Relaxed surfaces of InCMn3 (Pm-3m)

Miller indices refer to the conventional cell with roughly a = 4.1 Å. A slab's termination, or an adsorbate's site, needn't be the most stable one. Unless it was free, the lattice is the bulk crystal's, which may come from another functional.

A (100) slab (2 C, 2 In and 6 Mn atoms, net moment 2.2 μB), relaxed in r2SCAN with the first 5 atoms held:
10
Lattice="4.1223 0 0 0 4.1223 0 0 0 20.3778" pbc="T T F"
In 0 0 5.827
Mn 2.061 2.061 5.946
Mn 2.061 0 7.948
Mn 0 2.061 7.948
C 2.061 2.061 7.949
In 0 0 9.901
Mn 2.061 2.061 9.994
Mn 2.061 0 11.978
Mn 0 2.061 11.978
C 2.061 2.061 12.024

A (100) slab with H added as an adsorbate (4 C, 1 H, 4 In and 12 Mn atoms, net moment 3.7 μB), relaxed in r2SCAN with the first 10 atoms held:
21
Lattice="4.1223 4.1223 0 -4.1223 4.1223 0 0 0 20.3778" pbc="T T F"
In 0 0 5.827
In 0 4.122 5.827
Mn -2.061 2.061 5.946
Mn 2.061 2.061 5.946
C -2.061 2.061 7.949
Mn 0 2.061 7.948
C 2.061 2.061 7.949
Mn -2.061 4.122 7.948
Mn 2.061 4.122 7.948
Mn 0 6.183 7.948
In -0.004 0.004 9.871
In 0.008 4.115 9.936
Mn -2.074 2.074 9.988
Mn 2.048 2.074 10.004
C -2.115 2.115 11.999
C 2.018 2.105 12.023
Mn -2.059 4.16 11.987
Mn -0.037 6.181 11.987
Mn -0.052 2.025 12.065
Mn 2.098 4.174 12.065
H -0.441 0.441 12.87

A (100) slab with H added as an adsorbate (4 C, 1 H, 4 In and 12 Mn atoms, net moment 3.7 μB), relaxed in r2SCAN with the first 10 atoms held:
21
Lattice="4.1223 4.1223 0 -4.1223 4.1223 0 0 0 20.3778" pbc="T T F"
In 0 0 5.827
In 0 4.122 5.827
Mn -2.061 2.061 5.946
Mn 2.061 2.061 5.946
C -2.061 2.061 7.949
Mn 0 2.061 7.948
C 2.061 2.061 7.949
Mn -2.061 4.122 7.948
Mn 2.061 4.122 7.948
Mn 0 6.183 7.948
In 0 0 9.853
In -0.006 4.122 9.939
Mn -2.049 2.059 9.998
Mn -2.049 6.185 9.998
Mn 0.043 1.979 12.037
C -2.013 2.058 12.011
Mn -2.048 4.122 12.032
Mn 2.01 4.122 11.991
C -2.013 6.186 12.011
Mn 0.043 6.266 12.037
H -3.68 4.122 12.765

A (100) slab with H added as an adsorbate (4 C, 1 H, 4 In and 12 Mn atoms, net moment 3.8 μB), relaxed in r2SCAN with the first 10 atoms held:
21
Lattice="4.1223 4.1223 0 -4.1223 4.1223 0 0 0 20.3778" pbc="T T F"
In 0 0 5.827
In 0 4.122 5.827
Mn -2.061 2.061 5.946
Mn 2.061 2.061 5.946
C -2.061 2.061 7.949
Mn 0 2.061 7.948
C 2.061 2.061 7.949
Mn -2.061 4.122 7.948
Mn 2.061 4.122 7.948
Mn 0 6.183 7.948
In 0 0 9.834
Mn -2.061 2.061 10.004
Mn 2.061 2.061 10.004
In 0 4.122 9.95
Mn 0 2.023 12.034
C -2.061 2.061 12.016
C 2.061 2.061 12.016
Mn -2.099 4.122 12.034
Mn 2.099 4.122 12.034
Mn 0 6.221 12.034
H 0 0 12.658

A (100) slab (4 C, 4 In and 12 Mn atoms, net moment 4.3 μB), relaxed in r2SCAN with the first 10 atoms held:
20
Lattice="4.1223 4.1223 0 -4.1223 4.1223 0 0 0 20.3778" pbc="T T F"
In 0 0 5.827
In 0 4.122 5.827
Mn -2.061 2.061 5.946
Mn 2.061 2.061 5.946
C -2.061 2.061 7.949
Mn 0 2.061 7.948
C 2.061 2.061 7.949
Mn -2.061 4.122 7.948
Mn 2.061 4.122 7.948
Mn 0 6.183 7.948
In -0.001 0.001 9.906
In -0.001 4.123 9.906
Mn -2.063 2.063 9.997
Mn 2.06 2.062 9.997
C -2.064 2.064 12.026
Mn -0.003 2.064 11.982
C 2.058 2.064 12.026
Mn -2.064 4.125 11.981
Mn 2.059 4.125 11.982
Mn -0.003 6.186 11.981

A (100) slab with CH3 added as an adsorbate (5 C, 3 H, 4 In and 12 Mn atoms, net moment 3.8 μB), relaxed in r2SCAN with the first 10 atoms held:
24
Lattice="4.1223 4.1223 0 -4.1223 4.1223 0 0 0 20.3778" pbc="T T F"
C -2.061 2.061 5.873
Mn 0 2.061 5.909
C 2.061 2.061 5.873
Mn -2.061 4.122 5.909
Mn 2.061 4.122 5.909
Mn 0 6.183 5.909
In 0 0 7.949
Mn -2.061 2.061 7.918
Mn 2.061 2.061 7.918
In 0 4.122 7.949
Mn 0.005 2.061 9.944
Mn -2.061 4.125 9.947
Mn 2.061 4.116 9.942
Mn -0.005 6.183 9.944
C 2.061 6.181 9.909
C -2.061 6.182 9.97
Mn 2.061 6.181 11.908
In 0.005 4.123 12.01
In 4.118 4.123 12.01
Mn -2.061 6.167 12.053
C -2.061 6.098 14.124
H 1.178 2.474 14.526
H -2.061 5.069 14.488
H -1.178 6.597 14.526

A (100) slab with CH3 added as an adsorbate (5 C, 3 H, 4 In and 12 Mn atoms, net moment 3.4 μB), relaxed in r2SCAN with the first 10 atoms held:
24
Lattice="4.1223 4.1223 0 -4.1223 4.1223 0 0 0 20.3778" pbc="T T F"
In 0 0 5.827
In 0 4.122 5.827
Mn -2.061 2.061 5.946
Mn 2.061 2.061 5.946
C -2.061 2.061 7.949
Mn 0 2.061 7.948
C 2.061 2.061 7.949
Mn -2.061 4.122 7.948
Mn 2.061 4.122 7.948
Mn 0 6.183 7.948
In -4.094 4.122 9.925
In -0.028 4.122 9.927
Mn 2.062 2.07 9.986
Mn 2.062 6.175 9.986
Mn 0.001 2.063 11.931
Mn 0.001 6.182 11.931
C -2.059 2.075 12.006
Mn 2.064 4.122 11.985
C -2.058 6.17 12.005
Mn -2.073 4.122 12.343
C -2.122 4.13 14.37
H -2.56 3.208 14.748
H -1.08 4.196 14.695
H -2.666 4.999 14.736

A (100) slab (4 C, 4 In and 12 Mn atoms, net moment 4.4 μB), relaxed in r2SCAN with the first 10 atoms held:
20
Lattice="4.1223 4.1223 0 -4.1223 4.1223 0 0 0 20.3778" pbc="T T F"
C -2.061 2.061 5.873
Mn 0 2.061 5.909
C 2.061 2.061 5.873
Mn -2.061 4.122 5.909
Mn 2.061 4.122 5.909
Mn 0 6.183 5.909
In 0 0 7.949
Mn -2.061 2.061 7.918
Mn 2.061 2.061 7.918
In 0 4.122 7.949
C -2.061 2.061 9.926
C 2.061 2.061 9.926
Mn 0 2.061 9.96
Mn -2.061 4.122 9.96
Mn 2.061 4.122 9.96
Mn 0 6.183 9.96
Mn -2.061 2.061 11.937
Mn 2.061 2.061 11.937
In 0 0 12.07
In 0 4.122 12.07
